Relaxed structures: Fm-3m VN(100) on R3m NiS(11-20)

6 cells of VN(100) on 3 of NiS(11-20), with [01-1] along [1-102]; the film is strained by +3.0% and −1.6% in the plane and −0.1% along its normal. The learned potential PET-MAD placed the film on the substrate, for up to three pairs of terminations. DFT then relaxed up to 6 Å on each side of the interface, with the rest of the substrate held and the rest of the film rigid, and the same atoms of each slab alone.

The interface (36 N, 27 Ni, 27 S and 36 V atoms), relaxed in r2SCAN+rVV10:
126
Lattice="2.0784 5.4683 0 -7.2745 5.4683 0 0 0 40.32" pbc="T T F"
S -6.166 6.144 7.401
S -3.049 6.144 7.401
S 0.069 6.144 7.401
Ni -4.642 4.707 8.034
Ni -1.524 4.707 8.034
Ni 1.593 4.707 8.034
S -3.1 3.534 8.954
S 0.018 3.534 8.954
S -4.139 9.002 8.954
Ni -0.121 1.38 9.156
Ni -4.278 6.848 9.156
Ni -1.16 6.848 9.156
Ni -4.148 4.801 10.499
Ni -1.03 4.801 10.499
Ni -5.187 10.269 10.499
S -5.815 6.415 10.72
S -2.697 6.415 10.72
S 0.42 6.415 10.72
S -3.71 3.654 12.303
S -0.593 3.654 12.303
S -4.75 9.122 12.303
Ni -2.082 2.014 12.65
Ni -6.239 7.483 12.65
Ni -3.121 7.483 12.65
S -0.593 0.894 13.896
Ni -5.2 4.174 13.896
Ni -2.082 4.174 13.896
Ni 1.036 4.174 13.896
S -4.75 6.362 13.896
S -1.632 6.362 13.896
Ni -2.082 2.014 15.143
Ni -6.239 7.483 15.143
Ni -3.121 7.483 15.143
S -0.589 3.615 15.532
S -3.721 3.659 15.489
S -4.724 9.146 15.466
S -2.658 6.312 16.981
S 0.422 6.276 17.048
S -5.8 6.601 17.135
Ni -4.302 4.854 17.31
Ni -5.05 10.345 17.251
Ni -1.098 4.682 17.449
Ni -4.093 7.02 18.467
S -2.915 3.625 18.642
Ni -1.16 6.882 18.63
Ni -0.165 1.375 18.666
S -3.915 9.135 18.751
S 0.027 3.494 19.072
Ni 1.732 4.651 19.759
Ni -4.351 4.858 19.776
Ni -1.487 4.749 19.939
S -2.862 6.487 20.237
S 0.217 6.199 20.283
S -6.066 6.048 20.425
N -2.876 2.687 22.478
N -3.494 9.117 22.48
N 0.951 4.57 22.646
N -0.049 1.865 22.715
V -3.579 4.476 22.736
V -6.463 5.364 22.704
N -1.842 5.451 22.732
N -4.554 6.379 22.746
V 0.23 6.515 22.68
V -2.793 7.309 22.67
V -1.08 3.615 22.781
V -5.343 8.311 22.801
V -2.734 2.757 24.524
V -3.673 9.021 24.537
V 1.045 4.665 24.634
V -0.219 1.707 24.685
N -0.913 3.669 24.719
N -3.79 4.48 24.67
N -6.428 5.461 24.723
V -2.003 5.47 24.725
V -4.499 6.365 24.71
N -0.006 6.355 24.686
N -2.657 7.326 24.698
N -5.518 8.185 24.707
N -0.064 1.813 26.732
N -2.744 2.776 26.686
V -3.722 4.53 26.727
N 1.048 4.622 26.728
V -5.456 8.246 26.744
N -3.54 9.116 26.701
V -0.75 3.704 26.797
N -1.81 5.472 26.751
V -6.295 5.57 26.799
N -4.479 6.432 26.757
V 0.092 6.391 26.763
V -2.472 7.408 26.841
V -0.187 1.776 28.752
V -2.958 2.687 28.752
N -1.053 3.599 28.752
N -3.824 4.51 28.752
V 0.852 4.51 28.752
N -6.596 5.421 28.752
V -1.919 5.421 28.752
V -4.69 6.333 28.752
N -0.014 6.333 28.752
N -2.785 7.244 28.752
N -5.556 8.156 28.752
V -3.651 9.067 28.752
N -0.169 1.78 30.784
N -2.941 2.692 30.784
N 0.87 4.515 30.784
N -1.901 5.426 30.784
N -4.673 6.337 30.784
N -3.633 9.072 30.784
V -1.032 3.607 30.885
V -3.803 4.518 30.885
V -6.574 5.429 30.885
V 0.007 6.341 30.885
V -2.764 7.252 30.885
V -5.535 8.163 30.885
V -0.201 1.768 32.687
V -2.972 2.68 32.687
V 0.838 4.502 32.687
V -1.933 5.414 32.687
V -4.704 6.325 32.687
V -3.665 9.059 32.687
N -1.056 3.594 32.93
N -3.827 4.505 32.93
N -6.598 5.417 32.93
N -0.016 6.328 32.93
N -2.788 7.239 32.93
N -5.559 8.151 32.93

The strained slab of Fm-3m VN(100) alone (36 N and 36 V atoms), relaxed in r2SCAN+rVV10:
72
Lattice="2.0784 5.4683 0 -7.2745 5.4683 0 0 0 24" pbc="T T F"
N 0.088 1.894 6.79
N -2.704 2.796 6.777
N 1.107 4.618 6.777
N -1.643 5.539 6.79
N -4.434 6.444 6.778
N -3.375 9.187 6.79
V -0.871 3.672 7.043
V -3.474 4.667 7.04
V -6.413 5.497 7.044
V 0.336 6.485 7.04
V -2.599 7.321 7.044
V -5.204 8.311 7.04
V -0.059 1.822 8.864
V -2.577 2.86 8.857
N -3.639 4.588 8.942
V 1.234 4.683 8.857
V -1.791 5.467 8.863
N 0.172 6.41 8.942
V -4.309 6.505 8.857
N -5.37 8.233 8.942
V -3.523 9.112 8.864
N -0.726 3.74 8.965
N -6.268 5.563 8.965
N -2.458 7.385 8.965
N 0.053 1.876 10.962
N -2.611 2.845 10.954
V -3.633 4.595 11.019
N 1.199 4.666 10.954
N -1.679 5.52 10.962
V 0.178 6.42 11.018
N -4.343 6.489 10.954
V -5.364 8.239 11.019
N -3.411 9.166 10.962
V -0.607 3.791 11.075
V -6.151 5.614 11.075
V -2.338 7.434 11.075
V -0.001 1.854 13.007
V -2.772 2.766 13.007
N -0.867 3.677 13.007
N -3.638 4.588 13.007
V 1.038 4.588 13.007
N -6.409 5.5 13.007
V -1.733 5.5 13.007
V -4.504 6.411 13.007
N 0.172 6.411 13.007
N -2.599 7.322 13.007
N -5.37 8.234 13.007
V -3.465 9.145 13.007
N 0.017 1.859 15.039
N -2.754 2.77 15.039
N 1.056 4.593 15.039
N -1.715 5.504 15.039
N -4.486 6.416 15.039
N -3.447 9.15 15.039
V -0.846 3.685 15.14
V -3.617 4.596 15.14
V -6.388 5.508 15.14
V 0.194 6.419 15.14
V -2.578 7.33 15.14
V -5.349 8.242 15.14
V -0.015 1.847 16.942
V -2.786 2.758 16.942
V 1.025 4.581 16.942
V -1.747 5.492 16.942
V -4.518 6.404 16.942
V -3.478 9.138 16.942
N -0.869 3.672 17.185
N -3.64 4.583 17.185
N -6.412 5.495 17.185
N 0.17 6.406 17.185
N -2.601 7.318 17.185
N -5.373 8.229 17.185

The interface (36 N, 27 Ni, 27 S and 36 V atoms), relaxed in r2SCAN+rVV10:
126
Lattice="2.0784 5.4683 0 -7.2745 5.4683 0 0 0 40.32" pbc="T T F"
S 0.057 0.907 7.378
S -4.1 6.375 7.378
S -0.982 6.375 7.378
Ni -5.696 4.934 8.138
Ni -2.579 4.934 8.138
Ni 0.539 4.934 8.138
Ni -1.423 1.765 8.763
Ni -5.58 7.233 8.763
Ni -2.462 7.233 8.763
S -4.158 3.82 9.088
S -1.04 3.82 9.088
S -5.197 9.288 9.088
S -5.711 6.413 10.776
S -2.593 6.413 10.776
S 0.525 6.413 10.776
Ni -4.19 4.749 11.112
Ni -1.073 4.749 11.112
Ni -5.229 10.217 11.112
Ni -0.004 1.44 12.344
S -2.671 3.628 12.344
S 0.446 3.628 12.344
Ni -4.16 6.908 12.344
Ni -1.043 6.908 12.344
S -3.71 9.097 12.344
Ni -4.16 4.748 13.591
Ni -1.043 4.748 13.591
Ni -5.199 10.217 13.591
S -5.789 6.388 13.938
S -2.671 6.388 13.938
S 0.447 6.388 13.938
S -3.711 3.644 15.471
S -0.575 3.636 15.477
S -4.734 9.124 15.487
Ni -2.082 2.012 15.832
Ni -6.225 7.508 15.843
Ni -3.128 7.476 15.83
S -0.583 0.933 17.088
Ni -5.165 4.159 17.058
Ni -2.028 4.172 17.05
Ni 1.104 4.218 17.069
S -1.651 6.339 17.069
S -4.755 6.373 17.094
Ni -2.05 2.066 18.326
Ni -6.222 7.55 18.329
Ni -3.121 7.419 18.353
S -3.636 3.549 18.594
S -0.424 3.745 18.701
S -4.559 9.188 18.81
Ni -4.756 4.933 19.73
Ni 1.493 5.328 19.807
Ni -1.014 5.313 19.992
S -3.018 6.113 20.236
S -6.134 6.515 20.27
S -1.855 1.444 20.422
N 0.292 3.277 22.546
N -4.172 7.939 22.522
N -2.563 4.166 22.568
N -5.243 5.163 22.643
V -1.577 2.301 22.736
V -0.781 4.896 22.706
V -3.32 6.221 22.654
V -6.067 6.993 22.694
V -4.364 3.402 22.792
N 1.379 5.988 22.767
N -1.455 6.907 22.752
V -4.981 9.696 22.787
V 0.077 3.189 24.57
V -2.432 4.186 24.594
V -5.419 4.99 24.633
V -4.239 7.744 24.57
V -0.703 0.626 24.684
N -1.756 2.321 24.724
N -0.572 5.076 24.705
N -3.471 5.906 24.694
V -1.651 6.768 24.664
N -6.128 6.925 24.732
N -2.337 8.702 24.717
N -5.188 9.6 24.695
N 0.254 3.232 26.705
N -2.435 4.225 26.71
N -5.295 5.083 26.74
N -1.474 6.901 26.737
N -4.146 7.853 26.687
N -0.711 0.543 26.754
V -1.651 2.374 26.761
V -4.236 3.35 26.828
V -0.456 5.142 26.805
V -3.374 6.012 26.759
V -5.947 7.005 26.843
V -5.136 9.593 26.756
N -1.788 2.27 28.756
V 0.117 3.181 28.756
V -2.654 4.093 28.756
V -5.425 5.004 28.756
N -0.749 5.004 28.756
N -3.52 5.916 28.756
V 1.157 5.916 28.756
N -6.291 6.827 28.756
V -1.615 6.827 28.756
V -4.386 7.738 28.756
N -2.481 8.65 28.756
N -5.252 9.561 28.756
N 0.135 3.186 30.788
N -2.636 4.097 30.788
N -5.407 5.009 30.788
N 1.174 5.92 30.788
N -1.597 6.831 30.788
N -4.368 7.743 30.788
V -1.766 2.278 30.889
V -0.727 5.012 30.889
V -3.499 5.923 30.889
V -6.27 6.835 30.889
V -2.459 8.657 30.889
V -5.231 9.569 30.889
V 0.104 3.174 32.691
V -2.668 4.085 32.691
V -5.439 4.996 32.691
V 1.143 5.908 32.691
V -1.628 6.819 32.691
V -4.399 7.731 32.691
N -1.79 2.265 32.934
N -0.751 4.999 32.934
N -3.522 5.911 32.934
N -6.294 6.822 32.934
N -2.483 8.645 32.934
N -5.254 9.556 32.934

The interface (36 N, 27 Ni, 27 S and 36 V atoms), relaxed in r2SCAN+rVV10:
126
Lattice="2.0784 5.4683 0 -7.2745 5.4683 0 0 0 38.4" pbc="T T F"
S -4.47 3.625 6.575
S -1.353 3.625 6.575
S -5.509 9.094 6.575
Ni -2.939 2.309 7.228
Ni 0.179 2.309 7.228
Ni -3.978 7.778 7.228
S -5.582 6.426 8.128
S -2.464 6.426 8.128
S 0.654 6.426 8.128
Ni -4.292 4.643 8.543
Ni -1.174 4.643 8.543
Ni -5.331 10.111 8.543
Ni 0.06 1.426 9.791
S -2.753 3.626 9.827
S 0.365 3.626 9.827
Ni -4.096 6.894 9.791
Ni -0.979 6.894 9.791
S -3.792 9.094 9.827
Ni -4.197 4.761 11.039
Ni -1.079 4.761 11.039
Ni -5.236 10.229 11.039
S -5.789 6.388 11.388
S -2.671 6.388 11.388
S 0.447 6.388 11.388
S -3.71 3.654 12.937
S -0.593 3.654 12.937
S -4.75 9.122 12.937
Ni -2.082 2.014 13.284
Ni -6.239 7.483 13.284
Ni -3.121 7.483 13.284
S -0.601 0.894 14.531
Ni -5.194 4.158 14.533
Ni -2.087 4.174 14.536
Ni 1.028 4.169 14.528
S -4.75 6.352 14.515
S -1.635 6.368 14.538
Ni -2.098 2.031 15.786
Ni -6.245 7.467 15.76
Ni -3.13 7.486 15.795
S -0.589 3.672 16.128
S -4.749 9.093 16.107
S -3.703 3.652 16.151
S -5.849 6.297 17.613
S -2.718 6.322 17.68
S 0.421 6.378 17.676
Ni -5.254 10.247 17.984
Ni -1.074 4.878 18.14
Ni -4.245 4.883 18.194
Ni -0.024 1.627 18.941
S -3.706 9.096 19.144
S 0.464 3.731 19.162
S -2.666 3.793 19.232
Ni -0.447 7.071 19.536
Ni -3.009 7.057 19.665
N -6.949 5.437 21.304
N -0.325 6.3 21.313
V -2.315 5.165 21.446
V -3.112 2.848 21.544
V 0.724 4.403 21.518
N -3.169 7.125 21.494
N -5.792 8.077 21.503
V -4.016 9.173 21.499
V -0.623 1.655 21.577
N -1.235 3.531 21.632
N -4.205 4.493 21.576
V -5.159 6.242 21.629
V -6.955 5.349 23.404
V -0.199 6.302 23.36
V -3.169 7.138 23.375
N -3.321 2.6 23.495
N 0.532 4.472 23.536
N -2.13 5.393 23.475
N -5.045 6.288 23.533
V -5.73 8.235 23.507
N -3.889 9.047 23.534
N -0.421 1.742 23.557
V -1.45 3.452 23.619
V -3.982 4.559 23.585
V -3.099 2.662 25.493
N -6.84 5.379 25.53
V -2.375 5.387 25.531
N -0.371 6.267 25.519
N -3.028 7.214 25.527
V -0.619 1.688 25.596
N -1.294 3.618 25.6
N -4.177 4.408 25.589
V 0.677 4.587 25.635
V -4.878 6.304 25.593
N -5.916 8.093 25.566
V -4.045 8.878 25.582
N -0.492 1.722 27.579
N -3.264 2.633 27.579
V -1.358 3.544 27.579
V -4.13 4.456 27.579
N 0.547 4.456 27.579
V -6.901 5.367 27.579
N -2.224 5.367 27.579
N -4.996 6.279 27.579
V -0.319 6.278 27.579
V -3.09 7.19 27.579
V -5.862 8.101 27.579
N -3.956 9.013 27.579
N -1.341 3.549 29.611
N -4.112 4.46 29.611
N -6.883 5.372 29.611
N -0.301 6.283 29.611
N -3.073 7.194 29.611
N -5.844 8.106 29.611
V -0.471 1.729 29.712
V -3.242 2.641 29.712
V 0.568 4.463 29.712
V -2.203 5.375 29.712
V -4.974 6.286 29.712
V -3.935 9.02 29.712
V -1.372 3.537 31.514
V -4.143 4.448 31.514
V -6.915 5.359 31.514
V -0.333 6.271 31.514
V -3.104 7.182 31.514
V -5.875 8.094 31.514
N -0.495 1.717 31.756
N -3.266 2.628 31.756
N 0.544 4.451 31.756
N -2.227 5.362 31.756
N -4.998 6.274 31.756
N -3.959 9.008 31.756
